Relaxed structures from a DFT study of dicobalt hexacarbonyl tert-butylacetylene adsorbed on Si(100)-(2×1), with one Cl on each dimer atom

They can include metastable forms and reference structures, such as a clean host or a free molecule. Learned potentials proposed many of the starting structures, and made any amorphous part.

A slab (C12Cl16Co2H42O6Si112), relaxed in r2SCAN+rVV10 with the first 64 atoms held:
190
Lattice="15.3747 0 0 0 15.3747 0 0 0 35" pbc="T T F"
H 1.139 0 5.004
H 2.705 0 5.004
H 4.983 0 5.004
H 6.548 0 5.004
H 8.826 0 5.004
H 10.392 0 5.004
H 12.67 0 5.004
H 14.236 0 5.004
H 1.137 3.844 5
H 2.707 3.844 5
H 4.981 3.844 5
H 6.55 3.844 5
H 8.824 3.844 5
H 10.394 3.844 5
H 12.668 3.844 5
H 14.238 3.844 5
H 1.139 7.687 5.004
H 2.705 7.687 5.004
H 4.983 7.687 5.004
H 6.548 7.687 5.004
H 8.826 7.687 5.004
H 10.392 7.687 5.004
H 12.67 7.687 5.004
H 14.236 7.687 5.004
H 1.137 11.531 5
H 2.707 11.531 5
H 4.981 11.531 5
H 6.55 11.531 5
H 8.824 11.531 5
H 10.394 11.531 5
H 12.668 11.531 5
H 14.238 11.531 5
Si 0 0 5.927
Si 3.844 0 5.927
Si 7.687 0 5.927
Si 11.531 0 5.927
Si 0 3.844 5.927
Si 3.844 3.844 5.927
Si 7.687 3.844 5.927
Si 11.531 3.844 5.927
Si 0 7.687 5.927
Si 3.844 7.687 5.927
Si 7.687 7.687 5.927
Si 11.531 7.687 5.927
Si 0 11.531 5.927
Si 3.844 11.531 5.927
Si 7.687 11.531 5.927
Si 11.531 11.531 5.927
Si 0 1.922 7.286
Si 3.844 1.922 7.286
Si 7.687 1.922 7.286
Si 11.531 1.922 7.286
Si 0 5.766 7.286
Si 3.844 5.766 7.286
Si 7.687 5.766 7.286
Si 11.531 5.766 7.286
Si 0 9.609 7.286
Si 3.844 9.609 7.286
Si 7.687 9.609 7.286
Si 11.531 9.609 7.286
Si 0 13.453 7.286
Si 3.844 13.453 7.286
Si 7.687 13.453 7.286
Si 11.531 13.453 7.286
Si 1.921 1.952 8.644
Si 5.765 1.951 8.642
Si 9.61 1.952 8.642
Si 13.453 1.952 8.644
Si 1.922 5.735 8.644
Si 5.765 5.736 8.642
Si 9.61 5.736 8.642
Si 13.453 5.735 8.644
Si 1.921 9.64 8.644
Si 5.765 9.641 8.643
Si 9.61 9.641 8.642
Si 13.454 9.64 8.645
Si 1.921 13.422 8.644
Si 5.765 13.421 8.643
Si 9.61 13.421 8.643
Si 13.453 13.423 8.645
Si 1.92 0 9.924
Si 9.611 -0.001 9.921
Si 13.454 0.001 9.926
Si 1.921 7.688 9.924
Si 5.765 7.689 9.922
Si 9.612 7.689 9.921
Si 13.455 7.688 9.925
Si 5.764 15.373 9.921
Si 1.92 3.844 10.078
Si 5.764 3.844 10.074
Si 9.612 3.844 10.074
Si 13.455 3.844 10.079
Si 1.921 11.531 10.08
Si 5.766 11.531 10.08
Si 9.61 11.531 10.079
Si 13.453 11.532 10.081
Si 11.531 0 11.247
Si 3.843 7.69 11.245
Si 7.689 7.692 11.241
Si 11.533 7.689 11.245
Si 3.842 15.372 11.244
Si 7.687 15.37 11.24
Si 0 0.002 11.251
Si 0.001 7.686 11.251
Si 0 3.844 11.48
Si 3.843 3.843 11.471
Si 7.688 3.843 11.465
Si 11.532 3.843 11.473
Si 0.001 11.531 11.479
Si 3.843 11.531 11.477
Si 7.689 11.531 11.476
Si 11.531 11.532 11.479
Si -0.001 1.83 12.736
Si 3.842 1.829 12.722
Si 7.687 1.829 12.712
Si 11.533 1.83 12.726
Si 0 5.857 12.735
Si 3.842 5.857 12.721
Si 7.691 5.858 12.712
Si 11.535 5.858 12.722
Si 0.001 9.516 12.731
Si 3.844 9.516 12.73
Si 7.689 9.516 12.729
Si 11.532 9.516 12.73
Si 0 13.547 12.732
Si 3.843 13.546 12.729
Si 7.689 13.546 12.727
Si 11.53 13.547 12.731
Si 1.925 1.212 13.946
Si 5.768 1.206 13.923
Si 9.604 1.214 13.93
Si 13.45 1.212 13.949
Si 1.926 6.476 13.945
Si 5.769 6.479 13.918
Si 9.61 6.476 13.927
Si 13.451 6.476 13.948
Si 1.923 8.896 13.945
Si 5.767 8.896 13.942
Si 9.61 8.894 13.943
Si 13.453 8.896 13.944
Si 1.922 14.166 13.945
Si 5.766 14.164 13.94
Si 9.608 14.17 13.943
Si 13.452 14.167 13.945
Cl 1.944 1.92 15.88
Cl 5.773 1.91 15.86
Cl 9.578 1.931 15.861
Cl 13.431 1.913 15.883
Cl 1.947 5.77 15.881
Cl 5.78 5.759 15.853
Cl 9.603 5.755 15.858
Cl 13.432 5.774 15.881
Cl 1.926 9.597 15.88
Cl 5.772 9.572 15.884
Cl 9.605 9.58 15.882
Cl 13.452 9.6 15.878
Cl 1.925 13.464 15.88
Cl 5.77 13.481 15.88
Cl 9.603 13.482 15.883
Cl 13.451 13.462 15.879
H 7.596 3.886 17.212
H 4.564 3.781 17.759
C 7.588 3.926 18.29
O 7.766 7.634 18.389
H 5.174 6.12 18.571
O 6.677 0.3 18.819
H 4.703 2.387 18.843
C 4.453 3.448 18.793
O 11.282 5.047 18.863
C 8.026 6.63 18.869
O 10.819 1.808 18.961
H 3.404 3.56 19.078
C 7.234 1.242 19.154
C 9.76 2.145 19.228
C 10.177 5.065 19.154
C 6.774 4.073 19.348
Co 8.446 5.088 19.587
C 4.976 5.763 19.582
Co 8.11 2.665 19.673
C 5.336 4.278 19.737
H 3.912 5.899 19.788
H 5.542 6.377 20.284
C 5.084 3.852 21.183
H 5.25 2.781 21.31
C 8.35 5.488 21.322
C 8.038 2.476 21.444
H 4.05 4.072 21.458
H 5.739 4.387 21.872
O 8.263 5.75 22.43
O 7.995 2.363 22.58

A slab (C12Cl16Co2H42O6Si112), relaxed in r2SCAN+rVV10 with the first 64 atoms held:
190
Lattice="15.3747 0 0 0 15.3747 0 0 0 35" pbc="T T F"
H 1.139 0 5.004
H 2.705 0 5.004
H 4.983 0 5.004
H 6.548 0 5.004
H 8.826 0 5.004
H 10.392 0 5.004
H 12.67 0 5.004
H 14.236 0 5.004
H 1.137 3.844 5
H 2.707 3.844 5
H 4.981 3.844 5
H 6.55 3.844 5
H 8.824 3.844 5
H 10.394 3.844 5
H 12.668 3.844 5
H 14.238 3.844 5
H 1.139 7.687 5.004
H 2.705 7.687 5.004
H 4.983 7.687 5.004
H 6.548 7.687 5.004
H 8.826 7.687 5.004
H 10.392 7.687 5.004
H 12.67 7.687 5.004
H 14.236 7.687 5.004
H 1.137 11.531 5
H 2.707 11.531 5
H 4.981 11.531 5
H 6.55 11.531 5
H 8.824 11.531 5
H 10.394 11.531 5
H 12.668 11.531 5
H 14.238 11.531 5
Si 0 0 5.927
Si 3.844 0 5.927
Si 7.687 0 5.927
Si 11.531 0 5.927
Si 0 3.844 5.927
Si 3.844 3.844 5.927
Si 7.687 3.844 5.927
Si 11.531 3.844 5.927
Si 0 7.687 5.927
Si 3.844 7.687 5.927
Si 7.687 7.687 5.927
Si 11.531 7.687 5.927
Si 0 11.531 5.927
Si 3.844 11.531 5.927
Si 7.687 11.531 5.927
Si 11.531 11.531 5.927
Si 0 1.922 7.286
Si 3.844 1.922 7.286
Si 7.687 1.922 7.286
Si 11.531 1.922 7.286
Si 0 5.766 7.286
Si 3.844 5.766 7.286
Si 7.687 5.766 7.286
Si 11.531 5.766 7.286
Si 0 9.609 7.286
Si 3.844 9.609 7.286
Si 7.687 9.609 7.286
Si 11.531 9.609 7.286
Si 0 13.453 7.286
Si 3.844 13.453 7.286
Si 7.687 13.453 7.286
Si 11.531 13.453 7.286
Si 1.921 1.951 8.643
Si 5.765 1.95 8.642
Si 9.61 1.951 8.642
Si 13.453 1.952 8.644
Si 1.921 5.736 8.643
Si 5.765 5.736 8.642
Si 9.609 5.736 8.642
Si 13.453 5.736 8.644
Si 1.921 9.642 8.643
Si 5.766 9.642 8.644
Si 9.609 9.642 8.643
Si 13.453 9.641 8.644
Si 1.922 13.422 8.644
Si 5.765 13.421 8.644
Si 9.609 13.421 8.644
Si 13.453 13.422 8.645
Si 1.92 -0.001 9.924
Si 9.61 -0.001 9.923
Si 13.453 0 9.926
Si 1.918 7.69 9.922
Si 5.765 7.689 9.922
Si 9.611 7.69 9.922
Si 13.454 7.689 9.924
Si 5.764 15.373 9.923
Si 1.918 3.843 10.075
Si 5.763 3.843 10.072
Si 9.611 3.843 10.073
Si 13.455 3.844 10.077
Si 1.922 11.531 10.081
Si 5.766 11.531 10.082
Si 9.609 11.531 10.082
Si 13.452 11.532 10.082
Si 0 0.001 11.249
Si 11.53 0 11.248
Si 3.841 7.693 11.241
Si 7.688 7.691 11.242
Si 11.532 7.691 11.245
Si 3.843 15.373 11.245
Si 7.687 15.37 11.242
Si 0 7.687 11.25
Si -0.001 3.844 11.478
Si 3.841 3.84 11.467
Si 7.687 3.841 11.463
Si 11.532 3.843 11.471
Si 0 11.532 11.48
Si 3.844 11.531 11.48
Si 7.687 11.532 11.482
Si 11.529 11.533 11.482
Si -0.001 1.83 12.732
Si 3.84 1.829 12.723
Si 7.686 1.829 12.714
Si 11.531 1.832 12.726
Si -0.001 5.857 12.732
Si 3.833 5.857 12.709
Si 7.69 5.853 12.711
Si 11.536 5.858 12.719
Si 0 9.516 12.731
Si 3.843 9.515 12.732
Si 7.687 9.514 12.733
Si 11.53 9.516 12.733
Si -0.001 13.547 12.731
Si 3.843 13.547 12.731
Si 7.688 13.548 12.733
Si 11.528 13.549 12.734
Si 1.923 1.213 13.946
Si 5.765 1.213 13.928
Si 9.604 1.221 13.933
Si 13.45 1.213 13.945
Si 1.924 6.474 13.944
Si 5.76 6.466 13.906
Si 9.61 6.47 13.925
Si 13.45 6.476 13.946
Si 1.921 8.893 13.945
Si 5.765 8.883 13.943
Si 9.608 8.888 13.945
Si 13.452 8.895 13.945
Si 1.921 14.167 13.945
Si 5.765 14.169 13.944
Si 13.452 14.167 13.945
Si 9.607 14.175 13.95
Cl 5.744 5.716 15.828
Cl 1.942 1.923 15.876
Cl 5.779 1.929 15.86
Cl 13.442 1.918 15.878
Cl 9.585 1.955 15.859
Cl 1.946 5.763 15.875
Cl 9.624 5.75 15.856
Cl 13.436 5.774 15.88
Cl 5.77 9.542 15.895
Cl 1.925 9.595 15.881
Cl 9.6 9.563 15.891
Cl 13.45 9.6 15.879
Cl 1.923 13.463 15.879
Cl 5.768 13.483 15.884
Cl 9.605 13.491 15.89
Cl 13.451 13.465 15.88
H 7.603 4.02 17.215
H 7.622 7.067 17.74
O 3.845 3.724 18.297
C 7.537 4.045 18.291
H 5.263 6.395 18.469
C 4.844 3.507 18.811
C 7.899 7.207 18.786
O 6.554 0.31 18.922
O 11.115 5.09 18.867
H 8.967 7.005 18.889
O 9.774 0.91 19.055
H 7.727 8.253 19.05
C 6.484 1.421 19.179
C 10.186 4.51 19.201
C 9.383 1.956 19.296
C 7.335 4.867 19.333
C 5.575 6.606 19.492
Co 6.38 3.159 19.574
Co 8.787 3.589 19.706
C 7.066 6.299 19.704
H 5.394 7.665 19.689
H 4.956 6.02 20.173
C 7.426 6.574 21.163
C 5.936 3.26 21.298
H 8.496 6.446 21.333
H 7.161 7.601 21.423
C 8.934 3.685 21.481
H 6.888 5.905 21.837
O 5.642 3.345 22.399
O 9.022 3.738 22.618

A slab (C12Cl16Co2H42O6Si112), relaxed in r2SCAN+rVV10 with the first 64 atoms held:
190
Lattice="15.3747 0 0 0 15.3747 0 0 0 35" pbc="T T F"
H 1.139 0 5.004
H 2.705 0 5.004
H 4.983 0 5.004
H 6.548 0 5.004
H 8.826 0 5.004
H 10.392 0 5.004
H 12.67 0 5.004
H 14.236 0 5.004
H 1.137 3.844 5
H 2.707 3.844 5
H 4.981 3.844 5
H 6.55 3.844 5
H 8.824 3.844 5
H 10.394 3.844 5
H 12.668 3.844 5
H 14.238 3.844 5
H 1.139 7.687 5.004
H 2.705 7.687 5.004
H 4.983 7.687 5.004
H 6.548 7.687 5.004
H 8.826 7.687 5.004
H 10.392 7.687 5.004
H 12.67 7.687 5.004
H 14.236 7.687 5.004
H 1.137 11.531 5
H 2.707 11.531 5
H 4.981 11.531 5
H 6.55 11.531 5
H 8.824 11.531 5
H 10.394 11.531 5
H 12.668 11.531 5
H 14.238 11.531 5
Si 0 0 5.927
Si 3.844 0 5.927
Si 7.687 0 5.927
Si 11.531 0 5.927
Si 0 3.844 5.927
Si 3.844 3.844 5.927
Si 7.687 3.844 5.927
Si 11.531 3.844 5.927
Si 0 7.687 5.927
Si 3.844 7.687 5.927
Si 7.687 7.687 5.927
Si 11.531 7.687 5.927
Si 0 11.531 5.927
Si 3.844 11.531 5.927
Si 7.687 11.531 5.927
Si 11.531 11.531 5.927
Si 0 1.922 7.286
Si 3.844 1.922 7.286
Si 7.687 1.922 7.286
Si 11.531 1.922 7.286
Si 0 5.766 7.286
Si 3.844 5.766 7.286
Si 7.687 5.766 7.286
Si 11.531 5.766 7.286
Si 0 9.609 7.286
Si 3.844 9.609 7.286
Si 7.687 9.609 7.286
Si 11.531 9.609 7.286
Si 0 13.453 7.286
Si 3.844 13.453 7.286
Si 7.687 13.453 7.286
Si 11.531 13.453 7.286
Si 1.922 1.952 8.642
Si 5.766 1.952 8.642
Si 9.61 1.952 8.643
Si 13.453 1.952 8.644
Si 1.922 5.737 8.642
Si 5.766 5.737 8.642
Si 9.61 5.736 8.643
Si 13.453 5.736 8.644
Si 1.922 9.641 8.644
Si 5.766 9.641 8.644
Si 9.609 9.64 8.644
Si 13.453 9.64 8.645
Si 1.922 13.42 8.643
Si 5.765 13.42 8.644
Si 9.61 13.42 8.643
Si 13.453 13.421 8.644
Si 1.921 7.689 9.923
Si 5.767 7.689 9.923
Si 9.611 7.688 9.925
Si 13.453 7.688 9.926
Si 1.921 15.373 9.921
Si 5.766 15.373 9.921
Si 9.613 15.372 9.922
Si 13.452 15.373 9.924
Si 1.92 3.845 10.073
Si 5.768 3.845 10.073
Si 9.613 3.845 10.075
Si 13.451 3.844 10.077
Si 1.922 11.531 10.082
Si 5.765 11.531 10.082
Si 9.61 11.531 10.081
Si 13.454 11.53 10.082
Si 11.532 0.001 11.249
Si 0.001 7.688 11.248
Si 3.844 7.692 11.243
Si 7.688 7.689 11.246
Si 11.531 7.686 11.25
Si -0.001 15.371 11.245
Si 3.843 15.371 11.242
Si 7.69 15.369 11.241
Si 3.844 3.847 11.464
Si 7.691 3.847 11.467
Si 11.532 3.844 11.478
Si 15.373 3.845 11.471
Si 0.002 11.53 11.482
Si 3.843 11.53 11.482
Si 7.687 11.53 11.48
Si 11.531 11.53 11.479
Si 3.842 1.834 12.711
Si 7.698 1.83 12.71
Si 11.532 1.83 12.732
Si 15.37 1.83 12.718
Si -0.001 5.856 12.726
Si 3.845 5.858 12.715
Si 7.691 5.858 12.723
Si 11.532 5.857 12.732
Si 0.003 9.513 12.734
Si 3.843 9.514 12.734
Si 7.688 9.514 12.731
Si 11.532 9.515 12.731
Si 0.002 13.546 12.733
Si 3.844 13.548 12.732
Si 7.689 13.546 12.731
Si 11.532 13.546 12.731
Si 1.92 1.22 13.925
Si 5.771 1.219 13.907
Si 9.608 1.213 13.944
Si 13.455 1.212 13.946
Si 1.926 6.467 13.933
Si 5.766 6.474 13.929
Si 9.608 6.474 13.946
Si 13.455 6.475 13.945
Si 5.766 8.893 13.945
Si 9.61 8.894 13.945
Si 13.454 8.895 13.945
Si 1.923 14.176 13.945
Si 5.766 14.177 13.941
Si 9.61 14.168 13.944
Si 13.454 14.167 13.944
Si 1.923 8.887 13.951
Cl 5.789 1.96 15.832
Cl 1.905 1.948 15.852
Cl 9.587 1.922 15.874
Cl 13.47 1.914 15.879
Cl 1.944 5.733 15.859
Cl 5.755 5.756 15.862
Cl 9.59 5.763 15.877
Cl 13.463 5.77 15.879
Cl 1.926 9.569 15.891
Cl 5.764 9.576 15.886
Cl 9.608 9.598 15.879
Cl 13.455 9.597 15.88
Cl 1.932 13.501 15.891
Cl 5.762 13.517 15.893
Cl 9.606 13.466 15.879
Cl 13.456 13.463 15.879
H 3.975 3.678 17.215
H 3.853 0.633 17.73
C 4.042 3.65 18.291
O 7.738 3.83 18.268
H 6.22 1.202 18.49
C 3.552 0.506 18.77
O 0.427 2.772 18.848
C 6.752 4.078 18.794
H 2.493 0.756 18.855
O 1.965 6.886 19.037
O 5.207 7.347 18.987
H 3.672 14.828 19.037
C 1.377 3.309 19.192
C 5.219 6.228 19.215
C 4.206 2.819 19.332
C 2.3 5.823 19.286
C 5.888 1.006 19.51
Co 5.239 4.48 19.576
C 4.409 1.376 19.702
Co 2.814 4.164 19.704
H 6.021 15.315 19.71
H 6.524 1.565 20.197
C 4.015 1.114 21.155
H 2.949 1.29 21.309
C 5.687 4.332 21.295
H 4.229 0.075 21.416
C 2.659 4.08 21.478
H 4.572 1.756 21.839
O 5.983 4.213 22.392
O 2.567 4.035 22.616

A slab (C12Cl16Co2H42O6Si112), relaxed in r2SCAN+rVV10 with the first 64 atoms held:
190
Lattice="15.3747 0 0 0 15.3747 0 0 0 35" pbc="T T F"
H 1.139 0 5.004
H 2.705 0 5.004
H 4.983 0 5.004
H 6.548 0 5.004
H 8.826 0 5.004
H 10.392 0 5.004
H 12.67 0 5.004
H 14.236 0 5.004
H 1.137 3.844 5
H 2.707 3.844 5
H 4.981 3.844 5
H 6.55 3.844 5
H 8.824 3.844 5
H 10.394 3.844 5
H 12.668 3.844 5
H 14.238 3.844 5
H 1.139 7.687 5.004
H 2.705 7.687 5.004
H 4.983 7.687 5.004
H 6.548 7.687 5.004
H 8.826 7.687 5.004
H 10.392 7.687 5.004
H 12.67 7.687 5.004
H 14.236 7.687 5.004
H 1.137 11.531 5
H 2.707 11.531 5
H 4.981 11.531 5
H 6.55 11.531 5
H 8.824 11.531 5
H 10.394 11.531 5
H 12.668 11.531 5
H 14.238 11.531 5
Si 0 0 5.927
Si 3.844 0 5.927
Si 7.687 0 5.927
Si 11.531 0 5.927
Si 0 3.844 5.927
Si 3.844 3.844 5.927
Si 7.687 3.844 5.927
Si 11.531 3.844 5.927
Si 0 7.687 5.927
Si 3.844 7.687 5.927
Si 7.687 7.687 5.927
Si 11.531 7.687 5.927
Si 0 11.531 5.927
Si 3.844 11.531 5.927
Si 7.687 11.531 5.927
Si 11.531 11.531 5.927
Si 0 1.922 7.286
Si 3.844 1.922 7.286
Si 7.687 1.922 7.286
Si 11.531 1.922 7.286
Si 0 5.766 7.286
Si 3.844 5.766 7.286
Si 7.687 5.766 7.286
Si 11.531 5.766 7.286
Si 0 9.609 7.286
Si 3.844 9.609 7.286
Si 7.687 9.609 7.286
Si 11.531 9.609 7.286
Si 0 13.453 7.286
Si 3.844 13.453 7.286
Si 7.687 13.453 7.286
Si 11.531 13.453 7.286
Si 1.922 1.953 8.644
Si 5.765 1.952 8.642
Si 9.609 1.952 8.642
Si 13.453 1.952 8.644
Si 1.922 5.735 8.644
Si 5.765 5.736 8.643
Si 9.609 5.736 8.642
Si 13.453 5.735 8.644
Si 1.921 9.641 8.645
Si 5.765 9.642 8.643
Si 9.609 9.642 8.643
Si 13.454 9.641 8.644
Si 1.922 13.423 8.645
Si 5.765 13.421 8.643
Si 9.609 13.421 8.643
Si 13.453 13.422 8.644
Si 1.922 0.001 9.926
Si 5.764 -0.001 9.922
Si 9.611 -0.002 9.922
Si 13.455 0 9.925
Si 1.92 7.688 9.925
Si 5.763 7.689 9.921
Si 9.61 7.689 9.921
Si 13.455 7.688 9.924
Si 1.92 3.844 10.079
Si 5.763 3.844 10.075
Si 9.611 3.844 10.074
Si 13.456 3.844 10.078
Si 1.922 11.532 10.081
Si 5.765 11.532 10.079
Si 9.609 11.532 10.08
Si 13.454 11.531 10.08
Si 3.845 0 11.248
Si 3.842 7.69 11.246
Si 7.686 7.693 11.24
Si 11.532 7.691 11.243
Si 7.688 15.371 11.241
Si 11.532 15.373 11.245
Si 0 0.002 11.252
Si -0.001 7.686 11.251
Si 0 3.844 11.48
Si 3.843 3.844 11.474
Si 7.687 3.844 11.465
Si 11.532 3.843 11.471
Si 0 11.532 11.479
Si 3.844 11.532 11.479
Si 7.686 11.532 11.476
Si 11.532 11.532 11.477
Si 0.001 1.831 12.736
Si 3.843 1.831 12.728
Si 7.688 1.829 12.713
Si 11.533 1.829 12.723
Si 0 5.857 12.736
Si 3.84 5.859 12.723
Si 7.684 5.859 12.711
Si 11.534 5.858 12.719
Si 0 9.516 12.731
Si 3.844 9.517 12.73
Si 7.686 9.517 12.728
Si 11.532 9.517 12.729
Si 0 13.547 12.732
Si 3.845 13.548 12.731
Si 7.686 13.546 12.728
Si 11.532 13.546 12.729
Si 1.925 1.212 13.95
Si 5.771 1.215 13.932
Si 9.607 1.208 13.924
Si 13.45 1.212 13.946
Si 1.924 6.476 13.948
Si 5.766 6.477 13.928
Si 9.607 6.48 13.915
Si 13.449 6.477 13.945
Si 1.922 8.896 13.945
Si 5.766 8.895 13.943
Si 9.608 8.897 13.94
Si 13.452 8.897 13.944
Si 1.923 14.167 13.946
Si 5.767 14.17 13.944
Si 9.608 14.165 13.941
Si 13.452 14.167 13.945
Cl 9.598 5.761 15.849
Cl 1.944 1.913 15.883
Cl 5.798 1.93 15.863
Cl 9.601 1.911 15.861
Cl 13.431 1.92 15.881
Cl 1.944 5.775 15.882
Cl 5.776 5.759 15.86
Cl 13.428 5.772 15.881
Cl 1.924 9.6 15.879
Cl 5.771 9.582 15.882
Cl 9.606 9.573 15.882
Cl 13.449 9.598 15.88
Cl 1.924 13.462 15.879
Cl 5.772 13.481 15.883
Cl 9.605 13.483 15.881
Cl 13.45 13.464 15.88
H 7.801 3.932 17.212
H 10.843 3.794 17.746
C 7.82 3.98 18.289
O 7.672 7.69 18.359
H 10.262 6.149 18.534
O 8.686 0.346 18.833
H 10.695 2.414 18.846
C 10.955 3.472 18.782
C 7.408 6.692 18.849
O 4.136 5.152 18.899
O 4.574 1.909 18.968
H 12.006 3.578 19.062
C 8.147 1.298 19.168
C 5.635 2.233 19.239
C 5.246 5.156 19.172
C 8.641 4.127 19.34
C 10.459 5.8 19.548
Co 6.981 5.16 19.584
Co 7.291 2.735 19.682
C 10.083 4.321 19.721
H 11.525 5.928 19.749
H 9.902 6.428 20.245
C 10.336 3.909 21.171
H 10.156 2.842 21.312
C 7.097 5.571 21.315
H 11.373 4.119 21.441
C 7.361 2.556 21.455
H 9.689 4.46 21.856
O 7.193 5.841 22.421
O 7.399 2.449 22.591
